Relaxed structures: Zn0.6875Cd0.3125Se/Zn0.8125Cd0.1875S0.1875Se0.8125 on Zn0.75Cd0.25Se(001)

Each layer is strained to the substrate's lattice, and an alloy is one quasirandom cell.

Bulk Zn0.8125Cd0.1875S0.1875Se0.8125, strained in its (001) plane (Zn0.8125Cd0.1875S0.1875Se0.8125), relaxed in r2SCAN+rVV10:
{"group": "Pm", "cell": {"a": 8.152, "b": 8.152, "c": 11.156, "beta": 90.0}, "sites": [["Cd", "1a", 0.4923, 0, 0.5665], ["Cd", "1a", 0.4924, 0, 0.0683], ["Cd", "1b", 0.5, 0.5, 0.5614], ["S", "1a", 0.2342, 0, 0.1947], ["S", "1a", 0.2355, 0, 0.696], ["S", "1b", 0.2479, 0.5, 0.1852], ["Se", "1a", 0.7627, 0, 0.6962], ["Se", "1a", 0.7651, 0, 0.1927], ["Se", "1b", 0.2363, 0.5, 0.6943], ["Se", "1b", 0.7515, 0.5, 0.1833], ["Se", "1b", 0.7647, 0.5, 0.6947], ["Se", "2c", 0.0038, 0.2501, 0.4382], ["Se", "2c", 0.0042, 0.2487, 0.9441], ["Se", "2c", 0.4963, 0.2611, 0.9308], ["Se", "2c", 0.4965, 0.248, 0.4171], ["Zn", "1a", 0.0076, 0, 0.5659], ["Zn", "1a", 0.0088, 0, 0.0675], ["Zn", "1b", 0.0015, 0.5, 0.5607], ["Zn", "1b", 0.0094, 0.5, 0.0658], ["Zn", "1b", 0.4897, 0.5, 0.0652], ["Zn", "2c", 0.2417, 0.2529, 0.3006], ["Zn", "2c", 0.2431, 0.2436, 0.8108], ["Zn", "2c", 0.7566, 0.2513, 0.819], ["Zn", "2c", 0.758, 0.2527, 0.3102]]}

A superlattice of the two layers (10 Cd, 5 S, 43 Se and 38 Zn atoms), relaxed in r2SCAN:
96
Lattice="8.1515 0 0 0 8.1515 0 0 0 34.229" pbc="T T T"
Zn 0.004 0 0.699
Cd 4.072 0 0.721
Zn 0.007 4.082 0.78
Zn 4.064 4.082 0.763
Se 1.916 -0.001 2.209
Se 2.04 4.084 2.18
Se 6.108 4.091 2.174
Se 6.234 8.144 2.211
Zn 2.001 2.04 3.566
Zn 6.15 2.042 3.566
Zn 2.003 6.12 3.582
Zn 6.154 6.118 3.612
Se 4.071 1.945 4.882
Se 4.06 6.22 4.925
Se 0.004 2.054 5.002
Se 0.024 6.105 5.047
Zn 0.024 0.026 6.418
Zn 4.048 0.029 6.409
Zn 0.023 4.057 6.422
Cd 4.035 4.065 6.436
Se 6.11 0.007 7.757
Se 2.036 0.114 7.871
Se 6.227 4.078 7.861
Se 1.907 3.974 7.976
Zn 1.988 2.024 9.463
Cd 6.156 2.013 9.468
Cd 1.994 6.148 9.453
Cd 6.17 6.148 9.457
Se 3.968 2.13 10.921
Se 4.083 6.013 11.034
Se 0.102 1.996 11.066
Se 0.004 6.145 11.179
Cd 4.076 0.029 12.503
Zn 0.016 4.045 12.463
Zn 4.06 4.042 12.472
Zn 0.024 0.023 12.559
Se 6.125 4.041 13.861
Se 2.029 4.058 13.877
Se 1.958 0 14.046
Se 6.214 0.013 14.035
Zn 2.016 2.08 15.347
Zn 2.016 6.053 15.326
Zn 6.149 6.051 15.323
Zn 6.15 2.082 15.37
Se 4.068 2.149 16.691
Se 4.073 5.988 16.667
Se 0.023 2.057 16.782
Se 0.017 6.08 16.757
Zn 0.071 8.138 18.135
Zn 0.067 4.076 18.183
Zn 4.011 4.076 18.216
Cd 4.021 8.137 18.183
S 2.016 4.076 19.522
Se 6.139 4.075 19.53
S 1.901 8.143 19.587
Se 6.251 8.144 19.578
Zn 1.968 2.046 20.807
Zn 1.967 6.097 20.815
Zn 6.184 2.041 20.924
Zn 6.185 6.102 20.931
Se 4.046 2.016 22.121
Se 4.046 6.13 22.126
Se 0.035 2.032 22.365
Se 0.035 6.115 22.37
Zn 0.015 4.072 23.748
Cd 4.073 4.072 23.747
Zn 0.065 -0.001 23.811
Cd 4.014 8.15 23.805
S 1.922 0 25.266
Se 6.218 0 25.267
Se 1.925 4.075 25.253
Se 6.233 4.075 25.252
Zn 1.975 1.98 26.565
Zn 1.975 6.171 26.565
Zn 6.173 2.046 26.65
Zn 6.173 6.105 26.65
Se 4.045 2.122 27.901
Se 4.045 6.032 27.902
Se 0.033 2.013 28.074
Se 0.033 6.142 28.074
Zn 0.081 4.077 29.419
Zn 3.985 4.076 29.397
Zn 0.068 0.002 29.506
Cd 4.016 0.002 29.455
Se 6.115 4.078 30.71
S 2.028 4.077 30.754
S 1.934 0.004 30.92
Se 6.209 0.004 30.904
Zn 1.997 2.088 32.094
Zn 1.997 6.07 32.09
Zn 6.142 2.104 32.179
Zn 6.141 6.054 32.177
Se 4.05 2.16 33.462
Se 4.049 5.997 33.454
Se 0.014 2.076 33.579
Se 0.016 6.082 33.571
